Relaxed structures: Pnma YAlO3(110) on R-3c LaAlO3(0001)

1 cell of YAlO3(110) on 2 of LaAlO3(0001), with [001] along [2-1-10]; the film is strained by +3.5% and +2.1% in the plane and −1.3% along its normal. The learned potential PET-MAD placed the film on the substrate, for up to three pairs of terminations. DFT then relaxed up to 6 Å on each side of the interface, with the rest of the substrate held and the rest of the film rigid, and the same atoms of each slab alone.

The interface (36 Al, 18 La, 108 O and 18 Y atoms), relaxed in r2SCAN+rVV10:
180
Lattice="-2.6748 4.6329 0 -8.0244 -4.6329 0 0 0 53.76" pbc="T T F"
O -5.95 2.6 7.411
La -5.327 -2.929 7.672
O -6.594 -0.942 7.836
O -9.304 -0.268 7.975
Al -8.057 -1.295 8.852
Al -5.385 3.041 8.95
O -2.523 -0.035 9.748
O -6.782 -2.535 9.81
O -9.333 -2.216 9.835
La -10.658 -0.005 9.829
O -4.114 2.171 9.805
O -4.148 -2.184 9.872
La -5.385 -0.006 9.916
O -7.773 -0.012 10.084
Al -2.652 1.532 10.803
Al -5.378 -3.07 10.995
La -8.071 -1.582 12.045
O -5.556 -1.486 11.998
O -3.944 0.643 11.987
O -1.303 0.866 12.028
O -2.798 3.088 11.988
La -2.634 -1.514 12.087
O -9.307 0.681 12.073
O -6.605 1.007 12.101
Al -5.362 0.017 13.118
Al 0 0.002 13.109
O -7.874 -3.089 14.207
La -5.35 -3.089 14.207
O -9.437 -0.902 14.207
O -4.087 -0.902 14.207
O -6.762 -0.642 14.207
O -1.413 -0.642 14.207
O -5.199 1.544 14.207
La -2.675 1.544 14.207
Al -8.024 -1.544 15.296
Al -2.675 -1.544 15.296
O -6.612 -2.186 16.385
O -8.175 0 16.385
La -5.35 0 16.385
O -2.825 0 16.385
La 0 0 16.385
O -6.612 2.186 16.385
O -1.262 2.186 16.385
O -3.937 2.447 16.385
Al -5.35 -3.089 17.474
Al -2.675 1.544 17.474
O -6.762 -3.73 18.563
La -8.024 -1.544 18.563
O -5.199 -1.544 18.563
La -2.675 -1.544 18.563
O -6.762 0.642 18.563
O -1.413 0.642 18.563
O -4.087 0.902 18.563
O -2.524 3.089 18.563
Al -5.35 0 19.651
Al 0 0 19.651
O -8.175 -3.089 20.74
La -5.35 -3.089 20.74
O -6.612 -0.902 20.74
O -9.287 -0.642 20.74
O -3.937 -0.642 20.74
O -5.5 1.544 20.74
La -2.675 1.544 20.74
O -3.937 3.73 20.74
Al -8.034 -1.529 21.836
Al -2.675 -1.532 21.828
O -7.915 0.052 22.849
O -4.108 -2.142 22.943
La -10.683 0.009 22.926
La -5.363 0.003 22.9
O -2.509 0.022 22.898
O -4.106 2.182 22.933
O -1.426 2.467 22.918
O -6.768 -2.377 22.998
Al -8.016 1.516 24.044
Al -2.666 1.541 24.004
O -6.55 0.775 24.944
La -7.987 -1.535 25.123
O -9.252 0.555 25.088
O -3.909 0.564 25.115
O -1.217 0.924 25.086
La -5.369 3.067 25.052
O -2.872 3.068 25.111
O -5.433 -1.686 25.333
Al -10.67 0.007 26.177
Al -5.404 0.018 26.227
O -5.311 1.705 27.066
O -6.94 -0.414 27.243
La -2.735 1.528 27.197
O -7.667 -3.066 27.268
O -9.545 -1.016 27.312
O -1.454 -0.517 27.322
Y -5.296 -3.007 27.368
O -4.241 -0.774 27.534
Al -8.012 -1.506 28.324
Al -5.378 3.052 28.38
O -3.836 2.309 29.183
Y -2.749 4.561 29.223
O -6.561 1.898 29.316
O -6.463 -1.923 29.376
O -8.487 -0.001 29.438
O -9.125 -2.655 29.456
Y -5.247 0.033 29.54
O -2.777 -0.188 29.694
Al -5.353 -3.066 30.446
Al -2.703 1.582 30.5
O -2.612 3.387 31.181
Y -8.162 -1.535 31.318
O -4.307 1.156 31.439
O -4.874 -1.5 31.495
O -6.925 0.401 31.535
O -6.857 -3.393 31.601
Y -2.574 -1.405 31.69
O -1.57 0.896 31.865
Al -8 -4.598 32.584
Al -5.327 0.039 32.571
O -9.092 -0.846 33.271
Y -8.086 1.474 33.432
O -3.811 3.476 33.541
O -3.733 -0.323 33.626
O -5.782 1.582 33.646
O -6.355 -1.089 33.73
Y -2.486 1.625 33.839
O -8.003 -3.302 34.001
Al -7.97 -1.488 34.697
Al -2.619 -1.485 34.699
O -7.937 0.329 35.394
Y -5.432 0.035 35.555
O -9.584 -1.887 35.666
O -2.13 0.077 35.751
O -4.182 1.983 35.77
O -4.104 -1.816 35.855
Y -7.85 -4.447 35.964
O -6.85 -2.127 36.126
Al -5.259 -3.008 36.823
Al -2.585 1.622 36.822
O -6.346 0.74 37.52
Y -5.34 3.06 37.681
O -9.089 0.429 37.79
O -0.987 1.263 37.875
O -3.036 3.168 37.895
O -3.609 0.497 37.978
Y -7.764 -1.422 38.087
O -5.256 -1.717 38.249
Al -7.897 -4.533 38.948
Al -5.224 0.098 38.946
O -5.191 1.915 39.643
Y -2.685 1.621 39.804
O -6.837 -0.302 39.915
O -7.408 -2.97 40
O -9.46 -1.065 40.019
O -1.358 -0.23 40.103
Y -5.104 -2.861 40.213
O -4.103 -0.541 40.375
Al -7.843 -1.423 41.129
Al -2.512 -1.431 41.075
O -3.579 2.324 41.796
Y -10.636 -0.017 41.889
O -6.209 -1.747 42.048
O -6.326 2.009 42.013
O -8.364 0.143 42.163
O -8.841 -2.558 42.337
Y -4.984 0.169 42.324
O -2.474 -0.132 42.494
Al -5.171 -2.869 43.139
Al -2.422 1.62 43.287
O -2.408 3.448 43.955
O -4.613 -1.332 44.185
O -6.793 0.578 44.188
O -4.066 1.223 44.196
O -6.702 -3.056 44.295
Y -8.015 -1.265 44.266
Y -2.353 -1.349 44.45
O -1.333 0.809 44.782
Al -7.699 -4.369 45.029
Al -5.337 0.357 45.302
Y -5.161 -2.812 46.113
O -9.06 -0.168 46.083
O -5.66 1.964 46.125
O -5.994 -0.883 46.368

The strained slab of Pnma YAlO3(110) alone (18 Al, 54 O and 18 Y atoms), relaxed in r2SCAN+rVV10:
90
Lattice="-2.6748 4.6329 0 -8.0244 -4.6329 0 0 0 33.6" pbc="T T F"
O -7.193 -0.497 7.281
O -7.533 -3.344 7.521
Y -8.038 1.432 7.507
O -4.144 -1.231 7.559
Al -7.859 -1.738 8.34
Al -5.501 2.984 8.607
O -3.843 2.442 8.855
Y -0.141 -0.038 9.191
O -6.487 1.668 9.348
O -9.135 -2.612 9.435
O -6.4 -1.975 9.449
Y -5.186 -0.125 9.367
O -8.577 -0.073 9.452
O -2.768 -0.197 9.673
Al -2.751 1.622 10.341
Al -8.023 1.47 10.487
O -2.7 3.368 11.139
Y -8.212 -1.567 11.314
O -4.351 1.162 11.295
O -4.835 -1.534 11.468
O -6.876 -3.412 11.604
O -6.985 0.353 11.581
Y -2.56 -1.384 11.739
O -1.59 0.912 11.827
Al -5.349 0.029 12.504
Al -8.012 -4.595 12.559
O -9.096 -0.848 13.253
Y -8.09 1.471 13.414
O -3.815 3.473 13.523
O -3.737 -0.326 13.608
O -5.786 1.579 13.628
O -6.359 -1.092 13.712
Y -2.49 1.622 13.821
O -8.007 -3.305 13.983
Al -7.974 -1.49 14.679
Al -2.623 -1.488 14.681
O -7.941 0.327 15.377
Y -5.436 0.032 15.537
O -9.588 -1.89 15.648
O -2.134 0.074 15.733
O -4.109 -1.819 15.837
O -4.186 1.98 15.752
Y -7.854 -4.449 15.946
O -6.854 -2.129 16.108
Al -5.263 -3.011 16.805
Al -2.589 1.62 16.805
O -6.35 0.737 17.502
Y -5.344 3.057 17.663
O -9.093 0.426 17.772
O -0.991 1.26 17.857
O -3.04 3.165 17.877
O -3.613 0.494 17.961
Y -7.768 -1.425 18.07
O -5.26 -1.719 18.232
Al -7.901 -4.535 18.93
Al -5.228 0.095 18.928
O -5.195 1.912 19.625
Y -2.689 1.618 19.786
O -6.841 -0.305 19.897
O -7.412 -2.973 19.982
O -9.464 -1.067 20.001
O -1.362 -0.233 20.086
Y -5.108 -2.864 20.195
O -4.107 -0.544 20.357
Al -7.847 -1.426 21.111
Al -2.516 -1.433 21.057
O -3.583 2.321 21.779
Y -10.64 -0.02 21.871
O -6.213 -1.75 22.03
O -6.33 2.006 21.995
O -8.368 0.14 22.145
O -8.845 -2.56 22.319
Y -4.988 0.166 22.306
O -2.478 -0.135 22.476
Al -5.175 -2.872 23.122
Al -2.426 1.617 23.269
O -2.412 3.445 23.937
Y -8.019 -1.268 24.248
O -4.617 -1.335 24.167
O -6.797 0.575 24.17
O -4.07 1.221 24.178
O -6.706 -3.058 24.277
Y -2.357 -1.352 24.432
O -1.337 0.806 24.764
Al -7.703 -4.371 25.012
Al -5.341 0.354 25.284
Y -5.165 -2.814 26.095
O -9.065 -0.17 26.065
O -5.664 1.961 26.107
O -5.998 -0.886 26.351
